Relaxed crystal structures

Y2ZrO5 (Pnma), relaxed in HSEsol:
{"group": "Pnma", "cell": {"a": 9.529, "b": 6.498, "c": 5.904}, "sites": [["Y", "8d", 0.1747, 0.0016, 0.0181], ["Zr", "4c", 0.0055, 0.25, 0.561], ["O", "4c", 0.0041, 0.25, 0.9414], ["O", "4c", 0.1844, 0.25, 0.3331], ["O", "4c", 0.2924, 0.25, 0.8115], ["O", "8d", 0.095, 0.5287, 0.6538]]}

Y2ZrO5 (P21/c), relaxed in HSEsol:
{"group": "P2_1/c", "cell": {"a": 7.34, "b": 5.346, "c": 11.05, "beta": 105.97}, "sites": [["Y", "4e", 0.1486, 0.0637, 0.3157], ["Y", "4e", 0.3425, -0.0006, 0.6334], ["Zr", "2a", 0, 0, 0], ["Zr", "2b", 0.5, 0, 0], ["O", "4e", 0.0411, 0.2208, 0.6395], ["O", "4e", 0.1236, 0.721, 0.6528], ["O", "4e", 0.2482, 0.1791, 0.9915], ["O", "4e", 0.3746, 0.671, 0.9325], ["O", "4e", 0.4474, 0.1806, 0.8175]]}
